Relaxed structures from a DFT study of an O vacancy in a stack of amorphous Al2O3 between W(110) electrodes with 6.2 more O per nm²

They can include metastable forms and reference structures, such as a clean host or a free molecule. Learned potentials proposed many of the starting structures, and made any amorphous part.

A periodic cell (Al66O114W80), relaxed in r2SCAN:
260
Lattice="10.3903 0 0 -0.9665 10.9352 0 0.2203 -0.4904 27.9733" pbc="T T T"
W 0.627 0.243 -0.002
W 5.688 1.443 0.032
W 0.541 2.854 -0.001
W 5.517 4.107 0.046
W 2.892 4.948 0.014
W 0.105 5.723 0.003
W 5.143 6.962 0.048
W 5.008 9.569 0.005
W 2.604 7.634 0.096
W 3.127 2.188 0.165
W 9.372 4.561 2.144
W 6.493 7.944 2.132
W 8.918 10.019 2.139
W 4.58 0.43 2.215
W 1.917 1.132 2.234
W 9.619 1.82 2.208
W 6.997 2.48 2.222
W 1.626 3.881 2.215
W 6.727 5.204 2.162
W 1.392 6.62 2.21
W 9.147 7.287 2.153
W 1.178 9.347 2.184
W 6.25 10.665 2.162
W 4.296 3.183 2.271
W 4.062 5.903 2.255
W 3.832 8.646 2.266
W 0.701 0.103 4.446
W 8.445 0.788 4.428
W 8.178 3.538 4.443
W 0.196 5.582 4.429
W 7.947 6.258 4.407
W -0.042 8.327 4.428
W 7.703 8.993 4.399
W 5.046 9.672 4.441
W 5.773 1.469 4.464
W 3.118 2.143 4.471
W 0.452 2.846 4.452
W 5.545 4.208 4.474
W 2.87 4.893 4.468
W 5.298 6.927 4.456
W 2.615 7.631 4.47
W 2.378 10.361 4.484
W 9.163 7.297 6.627
W 6.487 7.963 6.633
W 6.261 10.723 6.635
W 4.579 0.455 6.741
W 9.638 1.84 6.696
W 7.015 2.508 6.687
W 4.319 3.179 6.706
W 1.64 3.869 6.672
W 9.399 4.575 6.692
W 6.748 5.229 6.745
W 4.076 5.925 6.712
W 1.421 6.598 6.672
W 3.817 8.657 6.714
W 1.197 9.359 6.729
W 8.917 10.059 6.675
W 1.914 1.127 6.759
W -0.1 8.283 8.772
W 7.764 9.06 8.752
W 5.232 9.704 8.787
W 8.423 0.938 8.899
W 5.712 1.515 8.915
W 3.115 2.179 8.851
W 5.578 4.121 8.889
W 2.794 4.845 8.85
W 0.105 5.676 8.902
W 7.947 6.407 8.89
W 5.298 7.071 8.9
W 2.536 7.644 8.946
W 0.702 0.178 9.041
W 0.455 2.826 9.008
W 8.195 3.644 9.002
W 2.366 10.265 9.12
O 4.411 5.216 10.142
O 6.758 0.416 10.247
O 1.752 5.98 10.19
O 9.252 9.447 10.207
O 2.112 3.419 10.282
O 4.177 1.143 10.444
O 9.998 1.344 10.443
O 10.049 4.174 10.359
O 6.725 6.606 10.435
O 7.022 3.824 10.57
O 1.01 10.726 10.578
O 2.662 8.86 10.852
Al 4.377 8.358 10.993
Al 1.074 4.35 11.621
Al 6.908 -0.039 11.922
Al 4.272 5.32 11.874
Al 1.229 9.565 11.93
Al 8.773 9.603 11.924
O 8.606 -0.047 12.2
Al 4.058 1.078 12.235
Al 6.85 6.864 12.219
O 4.918 6.951 12.186
O 8.252 7.99 12.205
O 5.293 9.299 12.209
Al 9.774 1.52 12.316
Al 7.234 3.943 12.408
O 0.79 2.743 12.511
O 5.383 4.198 12.538
O 0.723 7.928 12.467
O 2.707 5.244 12.617
O 7.984 5.553 12.637
O 8.327 2.531 12.705
O 0.324 5.535 12.723
Al 9.461 6.747 12.779
O 5.742 0.864 12.923
O -0.29 10.301 12.852
O 2.409 10.506 12.941
O 3.501 2.512 13.153
Al 1.769 6.676 13.181
Al 4.997 8.23 13.665
O 3.226 8.033 13.828
Al 1.85 2.533 13.876
Al 4.931 3.396 14.095
O 6.445 7.261 14.082
O 9.856 1.155 14.189
O 6.794 3.635 14.292
Al 8.379 2.123 14.495
O 9.311 7.334 14.505
Al 2.492 9.516 14.455
Al 0.697 -0.121 14.718
Al 5.752 0.359 14.675
O 5.378 9.586 14.816
O 2.033 1.092 14.871
O 1.553 6.513 15.025
O 0.882 9.243 15.024
O 4.855 1.92 15.222
O 1.48 3.67 15.223
O 4.126 4.514 15.312
Al 7.73 7.344 15.277
O 7.173 1.159 15.438
O 8.971 3.47 15.515
Al 2.444 5.098 15.561
Al 0.293 7.677 15.569
O 3.297 10.577 15.614
Al 7.521 4.424 15.708
Al 3.339 1.111 16.07
O 7.938 5.976 16.343
Al 0.079 3.557 16.408
O 7.393 8.69 16.389
O -0.751 10.547 16.435
Al 5.698 9.158 16.524
Al 6.136 2.049 16.703
O 6.295 3.789 16.744
Al 4.643 4.288 17.128
O -0.57 7.79 17.142
O 4.526 8.031 17.11
O 0.234 5.12 17.234
O 2.877 5.252 17.301
Al 8.794 9.286 17.331
O 0.105 2.286 17.49
O 4.394 2.348 17.505
O 2.429 0.752 17.57
Al 9.143 6.128 17.933
O 5.397 10.244 17.908
Al 0.53 0.707 17.952
O 7.157 1.734 18.072
Al 3.827 6.774 18.121
O 5.235 5.633 18.185
O 2.461 8.301 18.378
O 8.29 10.532 18.462
O 8.239 4.586 18.613
Al 1.511 5.281 18.613
Al 3.92 9.379 18.601
Al 3.557 1.358 18.764
Al 7.68 0.253 18.914
O 7.899 6.967 19.085
Al 7.767 2.985 19.198
Al 6.687 5.415 19.244
O 0.278 6.454 19.29
Al 1.054 8.099 19.445
O 4.22 -0.081 19.602
O 2.963 6.087 19.564
O 0.026 9.433 19.644
O 6.146 3.635 19.734
O 1.021 1.132 19.767
O 0.994 4.109 19.825
O 4.608 8.288 19.893
O 3.379 2.608 19.971
O 8.515 1.658 20.057
Al 1.64 2.626 20.443
O 6.216 10.547 20.582
Al 3.404 7.239 20.806
Al 0.962 -0.278 20.863
Al -0.094 5.263 20.855
Al 7.934 7.176 20.869
Al 4.896 3.22 20.953
O 6.538 6.037 20.971
O 1.841 8.017 21.087
O 9.063 4.123 21.293
Al 5.555 9.03 21.275
Al 4.082 0.106 21.438
Al 8.372 0.657 21.466
O 9.527 6.832 21.539
O 3.999 4.583 21.79
O 7.231 8.505 21.839
O 9.86 -0.261 21.852
O 2.346 0.232 21.945
O 4.907 1.639 21.861
O 1.22 5.586 22.056
O 4.061 9.688 22.123
O 1.734 2.814 22.208
O 4.458 7.204 22.235
O 6.245 3.793 22.308
Al 7.997 3.501 22.435
Al 5.454 5.578 22.358
Al 0.783 7.351 22.392
Al 2.417 4.42 22.58
O 7.66 1.744 22.651
Al 8.541 9.217 23.082
O -0.036 8.724 23.19
Al 5.955 2.059 23.273
Al 1.639 1.42 23.469
Al 3.69 8.483 23.506
O 2.24 7.301 23.736
O 5.957 5.881 24.048
O 8.212 3.905 24.148
O 7.628 10.484 24.137
O 0.094 2.192 24.23
O 5.762 0.54 24.264
O 2.671 4.596 24.315
O 8.192 7.889 24.301
O 5.355 8.691 24.346
O 3.194 1.775 24.357
O 2.603 9.729 24.399
O 1.01 -0.015 24.465
O 5.443 3.183 24.611
O -0.018 5.412 24.633
Al 0.848 9.31 24.749
Al 6 10.319 24.833
Al 4.122 0.379 24.924
Al 9.832 3.701 24.869
Al 1.661 6.077 24.937
Al 6.571 7.366 24.891
Al 6.726 4.497 25.001
Al 9.806 0.604 25.099
Al 3.723 3.411 25.217
Al 9.278 6.796 25.293
O 0.46 7.647 25.564
O 7.716 6.004 25.742
O 8.645 1.535 26.168
O 4.618 4.567 26.524
O 8.766 10.178 26.543
O 6.855 -0.383 26.624
O 2.564 2.941 26.64
O 10.129 3.625 26.647
O 2.098 5.732 26.646
O 6.281 7.9 26.633
O 1.038 9.725 26.625
O 4.253 0.483 26.68
O 7.204 3.931 26.667
W 0.197 7.835 27.748
W 8.115 5.77 27.822
W 8.614 0.327 27.873
W 8.407 2.843 27.87
W 8.085 8.404 27.917
W 2.609 9.749 27.968

A periodic cell (Al66O114W80), relaxed in r2SCAN:
260
Lattice="10.3903 0 0 -0.9665 10.9352 0 0.2203 -0.4904 27.9733" pbc="T T T"
W 0.661 0.247 0
W 0.221 5.735 0.013
W 2.726 7.681 0.036
W 2.39 10.36 0.005
W 3.158 2.235 0.123
W 0.548 2.854 0.073
W 5.69 4.149 0.092
W 5.309 6.902 0.071
W 8.966 10.073 2.138
W 4.629 0.485 2.212
W 1.976 1.17 2.247
W 9.676 1.882 2.185
W 7.057 2.524 2.221
W 4.359 3.23 2.238
W 1.706 3.94 2.193
W 9.436 4.614 2.167
W 6.797 5.255 2.204
W 1.468 6.659 2.195
W 9.222 7.336 2.17
W 6.569 8.007 2.171
W 3.887 8.692 2.243
W 1.223 9.382 2.183
W 6.296 10.724 2.175
W 4.125 5.964 2.252
W 0.737 0.154 4.437
W 8.486 0.833 4.438
W 0.499 2.891 4.448
W 8.231 3.58 4.448
W 0.255 5.63 4.428
W 8 6.301 4.423
W 0.007 8.372 4.428
W 7.752 9.036 4.41
W 5.09 9.721 4.44
W 5.812 1.52 4.464
W 3.161 2.192 4.465
W 5.589 4.25 4.469
W 2.92 4.935 4.461
W 5.342 6.976 4.461
W 2.669 7.68 4.466
W 2.425 10.402 4.482
W 9.211 7.341 6.63
W 6.532 8.013 6.634
W 6.303 10.773 6.635
W 4.621 0.5 6.741
W 9.685 1.887 6.696
W 7.057 2.555 6.691
W 4.362 3.223 6.705
W 1.685 3.915 6.672
W 9.445 4.616 6.698
W 6.794 5.275 6.745
W 4.12 5.971 6.711
W 1.465 6.639 6.667
W 3.859 8.701 6.714
W 1.239 9.408 6.726
W 8.965 10.104 6.679
W 1.957 1.173 6.756
W 2.832 4.88 8.849
W -0.061 8.322 8.775
W 7.801 9.103 8.752
W 5.266 9.739 8.788
W 8.456 0.979 8.9
W 5.746 1.548 8.919
W 3.152 2.216 8.852
W 5.608 4.159 8.886
W 0.146 5.72 8.907
W 7.984 6.448 8.893
W 5.333 7.109 8.9
W 2.569 7.679 8.942
W 0.738 0.215 9.048
W 0.489 2.861 9.008
W 8.227 3.681 9
W 2.393 10.3 9.126
O 4.444 5.251 10.139
O 1.8 6.03 10.18
O 9.287 9.476 10.215
O 6.79 0.445 10.25
O 2.143 3.457 10.287
O 4.207 1.166 10.444
O 10.018 1.372 10.445
O -0.306 4.211 10.357
O 6.755 6.633 10.434
O 2.007 -0.171 10.594
O 7.045 3.848 10.568
O 2.684 8.886 10.853
Al 4.399 8.383 10.99
Al 1.093 4.359 11.635
Al 6.923 -0.025 11.922
Al 4.282 5.334 11.871
Al 1.245 9.578 11.93
Al 8.79 9.614 11.927
O 8.623 -0.035 12.199
Al 4.064 1.081 12.235
Al 6.864 6.879 12.22
O 4.932 6.963 12.184
O 8.269 8.002 12.212
O 5.313 9.31 12.217
Al 9.777 1.536 12.314
Al 7.234 3.953 12.408
O 0.794 2.753 12.51
O 5.38 4.196 12.529
O 0.737 7.942 12.472
O 2.717 5.256 12.616
O 7.99 5.561 12.641
O 8.324 2.538 12.71
O 0.337 5.548 12.727
Al 9.471 6.754 12.789
O 5.75 0.867 12.924
O -0.276 10.307 12.86
O 2.423 10.509 12.953
O 3.496 2.511 13.152
Al 1.783 6.692 13.188
Al 5.003 8.23 13.665
O 3.229 8.03 13.828
Al 1.846 2.525 13.879
Al 4.923 3.394 14.09
O 6.45 7.261 14.085
O 9.862 1.164 14.189
O 6.778 3.642 14.294
Al 8.376 2.116 14.495
O 9.309 7.325 14.518
Al 2.492 9.512 14.464
Al 0.696 -0.125 14.719
Al 5.748 0.351 14.674
O 5.37 9.577 14.828
O 2.03 1.088 14.878
O 1.554 6.515 15.034
O 0.883 9.238 15.038
O 4.852 1.915 15.216
O 1.464 3.67 15.213
O 4.113 4.505 15.316
Al 7.727 7.332 15.29
O 7.169 1.155 15.438
O 8.951 3.465 15.519
Al 2.432 5.091 15.562
Al 0.288 7.673 15.585
O 3.296 10.573 15.625
Al 7.499 4.414 15.715
Al 3.336 1.107 16.078
Al 0.065 3.552 16.397
O 7.919 5.961 16.361
O 7.371 8.668 16.406
O -0.779 10.529 16.428
Al 5.675 9.134 16.537
Al 6.12 2.036 16.697
O 6.277 3.777 16.759
Al 4.617 4.27 17.131
O 4.493 8.011 17.122
O 0.199 5.107 17.235
O 9.8 7.777 17.152
O 2.845 5.223 17.308
Al 8.773 9.272 17.344
O 0.108 2.279 17.473
O 4.365 2.319 17.494
O 2.406 0.722 17.564
Al 0.504 0.693 17.929
O 5.371 10.215 17.923
Al 9.109 6.113 17.951
O 7.116 1.711 18.081
Al 3.784 6.748 18.129
O 5.195 5.612 18.196
O 2.423 8.268 18.379
O 8.255 10.53 18.453
Al 1.462 5.253 18.621
Al 3.888 9.347 18.601
O 8.213 4.565 18.672
Al 3.531 1.326 18.758
Al 7.646 0.232 18.923
O 7.842 6.948 19.095
Al 7.705 2.959 19.218
Al 6.64 5.393 19.262
O 0.222 6.424 19.292
Al 1.005 8.064 19.434
O 4.182 -0.114 19.601
O 2.911 6.059 19.571
O -0.045 9.385 19.616
O 0.958 1.089 19.741
O 6.088 3.608 19.741
O 0.918 4.077 19.825
O 4.568 8.256 19.902
O 3.32 2.578 19.956
O 8.47 1.642 20.072
Al 1.572 2.583 20.407
O 6.184 10.522 20.593
Al 0.884 -0.323 20.829
Al 3.352 7.216 20.813
Al -0.178 5.223 20.866
Al 7.872 7.149 20.88
Al 4.839 3.182 20.953
O 6.487 6 20.99
O 1.785 7.998 21.08
Al 5.511 9.012 21.282
Al 4.018 0.062 21.436
O 9.019 4.094 21.424
Al 8.328 0.644 21.483
O 9.466 6.809 21.531
O 3.941 4.539 21.783
O 9.811 -0.289 21.861
O 2.268 0.18 21.911
O 4.841 1.602 21.861
O 7.178 8.471 21.869
O 1.153 5.567 22.032
O 4.008 9.648 22.117
O 1.655 2.764 22.17
O 4.393 7.153 22.248
O 6.178 3.745 22.335
Al 5.402 5.534 22.379
Al 0.723 7.323 22.379
Al 2.329 4.383 22.511
Al 7.93 3.485 22.556
O 7.605 1.711 22.68
Al 8.488 9.152 23.113
O -0.105 8.674 23.197
Al 5.894 2.033 23.274
Al 1.526 1.332 23.395
Al 3.632 8.437 23.508
O 2.17 7.259 23.721
O 5.928 5.843 24.061
O 5.707 0.501 24.242
O 0.02 2.151 24.217
O 2.582 4.542 24.244
O 7.593 10.43 24.157
O 3.087 1.654 24.267
O 8.046 3.801 24.31
O 5.319 8.657 24.32
O 2.526 9.696 24.338
O 8.149 7.79 24.352
O 0.946 -0.071 24.456
O 5.29 3.139 24.629
O -0.093 5.338 24.664
Al 0.796 9.253 24.744
Al 5.951 10.282 24.809
Al 4.068 0.312 24.895
Al 9.724 3.63 24.939
Al 1.589 6.035 24.917
Al 6.504 7.328 24.881
Al 3.55 3.245 24.985
Al 9.767 0.573 25.101
Al 6.512 4.476 25.205
Al 9.224 6.708 25.378
O 0.421 7.594 25.576
O 7.693 5.813 25.863
O 8.684 1.57 26.2
O 6.887 -0.349 26.584
O 4.265 0.527 26.636
O 2.8 3.04 26.559
O 5.167 4.875 26.552
O 2.187 5.749 26.586
O 6.321 7.88 26.614
O 1.037 9.669 26.629
O 8.781 10.196 26.561
O 10.196 3.6 26.689
O 3.632 8.649 26.715
W 8.364 2.916 27.849
W 0.241 7.857 27.78
W 8.601 0.326 27.869
W 3.227 4.507 27.935
W 8.228 5.757 27.902
W 8.068 8.409 27.922
W 5.284 9.089 27.95
W 5.943 0.991 27.965

A periodic cell (Al66O114W80), relaxed in r2SCAN:
260
Lattice="10.3903 0 0 -0.9665 10.9352 0 0.2203 -0.4904 27.9733" pbc="T T T"
W 0.181 5.73 0.02
W 5.218 6.953 0.045
W 5.04 9.595 0.023
W 3.192 2.266 0.142
W 0.437 2.901 0.073
W 5.67 4.172 0.09
W 2.661 7.645 0.085
W 4.596 0.475 2.214
W 1.938 1.174 2.197
W 9.649 1.876 2.174
W 7.031 2.519 2.231
W 4.349 3.227 2.243
W 1.691 3.949 2.2
W 9.414 4.619 2.175
W 6.777 5.255 2.196
W 1.45 6.667 2.211
W 9.204 7.338 2.181
W 6.534 7.986 2.164
W 1.21 9.395 2.177
W 8.936 10.048 2.166
W 6.262 10.707 2.18
W 4.111 5.959 2.263
W 3.865 8.687 2.265
W 0.725 0.158 4.433
W 8.469 0.828 4.445
W 0.485 2.887 4.445
W 8.214 3.574 4.449
W 0.239 5.625 4.437
W 7.981 6.303 4.426
W -0.006 8.367 4.432
W 7.734 9.037 4.415
W 5.07 9.715 4.45
W 5.796 1.516 4.467
W 3.145 2.191 4.467
W 5.579 4.251 4.48
W 2.907 4.933 4.465
W 5.33 6.972 4.464
W 2.649 7.677 4.472
W 2.404 10.406 4.479
W 9.195 7.339 6.634
W 6.517 8.008 6.641
W 6.29 10.769 6.638
W 4.607 0.498 6.742
W 9.672 1.883 6.697
W 7.045 2.552 6.693
W 4.345 3.22 6.705
W 1.672 3.911 6.675
W 9.433 4.614 6.695
W 6.779 5.269 6.748
W 4.107 5.966 6.717
W 1.452 6.638 6.671
W 3.846 8.701 6.715
W 1.225 9.405 6.727
W 8.948 10.098 6.681
W 1.943 1.169 6.757
W -0.073 8.32 8.777
W 7.792 9.101 8.757
W 5.255 9.734 8.793
W 8.447 0.974 8.901
W 5.735 1.546 8.917
W 3.141 2.213 8.854
W 5.603 4.15 8.897
W 2.819 4.879 8.852
W 0.132 5.713 8.907
W 7.974 6.444 8.894
W 5.322 7.111 8.905
W 2.561 7.676 8.946
W 0.731 0.211 9.049
W 0.479 2.858 9.01
W 8.22 3.681 9.003
W 2.386 10.299 9.129
O 4.432 5.238 10.145
O 1.787 6.028 10.183
O 9.278 9.478 10.216
O 6.78 0.445 10.25
O 2.134 3.454 10.287
O 4.198 1.163 10.443
O 10.014 1.369 10.446
O 10.075 4.207 10.36
O 6.744 6.626 10.434
O 1.999 -0.174 10.593
O 7.039 3.847 10.57
O 2.678 8.885 10.853
Al 4.392 8.379 10.998
Al 1.088 4.357 11.635
Al 6.92 -0.027 11.921
Al 4.28 5.332 11.876
Al 1.24 9.578 11.932
Al 8.786 9.613 11.929
O 8.62 -0.036 12.199
Al 4.065 1.082 12.235
Al 6.862 6.876 12.221
O 4.931 6.961 12.187
O 8.266 8 12.208
O 5.311 9.308 12.217
Al 9.779 1.533 12.315
Al 7.237 3.952 12.411
O 0.796 2.751 12.51
O 5.384 4.198 12.533
O 0.735 7.939 12.468
O 2.714 5.254 12.616
O 7.991 5.56 12.638
O 8.327 2.537 12.709
O 0.335 5.546 12.727
Al 9.469 6.753 12.786
O 5.75 0.867 12.924
O -0.278 10.305 12.859
O 2.421 10.511 12.949
O 3.501 2.514 13.151
Al 1.781 6.689 13.186
Al 5.007 8.232 13.669
O 3.233 8.034 13.827
Al 1.851 2.527 13.877
Al 4.929 3.395 14.092
O 6.454 7.261 14.086
O 9.864 1.162 14.189
O 6.786 3.643 14.294
Al 8.381 2.119 14.496
O 9.313 7.327 14.514
Al 2.496 9.515 14.461
Al 0.7 -0.125 14.72
Al 5.755 0.354 14.675
O 5.38 9.581 14.827
O 2.035 1.088 14.874
O 1.56 6.516 15.03
O 0.887 9.238 15.032
O 4.858 1.917 15.215
O 1.475 3.672 15.21
O 4.123 4.509 15.314
Al 7.734 7.335 15.29
O 7.175 1.158 15.439
O 8.961 3.469 15.514
Al 2.441 5.093 15.56
Al 0.294 7.673 15.581
O 3.302 10.575 15.618
Al 7.51 4.418 15.713
Al 3.344 1.109 16.072
Al 0.074 3.555 16.393
O 7.929 5.965 16.36
O 7.386 8.674 16.404
O -0.765 10.529 16.429
Al 5.692 9.142 16.536
Al 6.133 2.04 16.702
O 6.29 3.781 16.756
Al 4.631 4.275 17.131
O -0.579 7.778 17.148
O 4.513 8.017 17.123
O 0.213 5.11 17.228
O 2.859 5.229 17.304
Al 8.788 9.272 17.348
O 0.118 2.279 17.466
O 4.382 2.325 17.493
O 2.421 0.728 17.56
Al 0.517 0.695 17.925
O 5.387 10.225 17.92
Al 9.124 6.12 17.952
O 7.134 1.722 18.083
Al 3.799 6.753 18.124
O 5.211 5.618 18.194
O 2.445 8.271 18.377
O 8.27 10.533 18.453
Al 1.478 5.255 18.615
Al 3.91 9.35 18.6
O 8.231 4.575 18.675
Al 3.549 1.33 18.753
Al 7.664 0.242 18.925
O 7.856 6.96 19.096
Al 7.726 2.967 19.224
Al 6.657 5.405 19.263
O 0.241 6.426 19.282
Al 1.027 8.063 19.43
O 4.204 -0.11 19.595
O 2.93 6.06 19.568
O -0.027 9.382 19.604
O 0.977 1.089 19.733
O 6.107 3.618 19.743
O 0.93 4.073 19.81
O 3.34 2.585 19.949
O 4.586 8.264 19.907
O 8.49 1.644 20.07
Al 1.591 2.583 20.397
O 6.197 10.532 20.591
Al 0.901 -0.326 20.818
Al 3.374 7.215 20.811
Al -0.171 5.207 20.852
Al 7.887 7.165 20.885
Al 4.855 3.192 20.952
O 6.501 6.013 20.99
O 1.803 7.989 21.078
Al 5.534 9.023 21.283
Al 4.042 0.067 21.428
O 9.031 4.075 21.412
Al 8.347 0.649 21.486
O 9.478 6.784 21.516
O 9.83 -0.287 21.848
O 3.956 4.551 21.783
O 2.294 0.17 21.891
O 4.854 1.61 21.86
O 7.195 8.486 21.88
O 1.167 5.551 22.017
O 4.028 9.657 22.124
O 1.684 2.757 22.157
O 6.187 3.757 22.334
O 4.411 7.162 22.253
Al 5.423 5.543 22.383
Al 0.733 7.295 22.36
Al 7.936 3.483 22.548
Al 2.346 4.377 22.507
O 7.605 1.715 22.671
Al 8.519 9.208 23.148
O -0.095 8.624 23.183
Al 5.904 2.035 23.276
Al 1.531 1.319 23.374
Al 3.658 8.434 23.502
O 2.188 7.253 23.724
O 5.948 5.868 24.064
O 0.03 2.17 24.176
O 2.587 4.536 24.244
O 7.633 10.464 24.195
O 0.939 -0.137 24.336
O 5.721 0.515 24.261
O 3.094 1.64 24.263
O 8.049 3.816 24.3
O 8.153 7.808 24.363
O 5.317 8.677 24.366
O 2.569 9.664 24.391
O 5.298 3.149 24.622
O -0.079 5.342 24.628
Al 0.814 9.227 24.703
Al 5.993 10.318 24.83
Al 4.08 0.311 24.906
Al 9.734 3.64 24.896
Al 1.604 6.027 24.918
Al 6.51 7.356 24.901
Al 3.559 3.237 24.975
Al 9.922 0.634 25.217
Al 6.516 4.491 25.2
Al 9.228 6.698 25.331
O 0.419 7.573 25.565
O 7.713 5.82 25.875
O 8.636 1.535 26.231
O 0.844 1.14 26.525
O 5.196 4.907 26.534
O 6.837 -0.358 26.615
O 2.872 3.045 26.568
O 2.173 5.739 26.604
O 1.029 9.618 26.609
O 8.674 10.074 26.611
O 4.238 0.492 26.658
O 10.074 3.659 26.676
O 6.337 7.902 26.653
W 0.236 7.883 27.73
W 8.313 2.884 27.827
W 0.858 -0.276 27.939
W 8.546 0.295 27.896
W 8.237 5.764 27.9
W 8.109 8.436 27.933
W 5.907 1.004 27.966
W 3.199 4.479 27.965
W 2.639 9.777 27.959
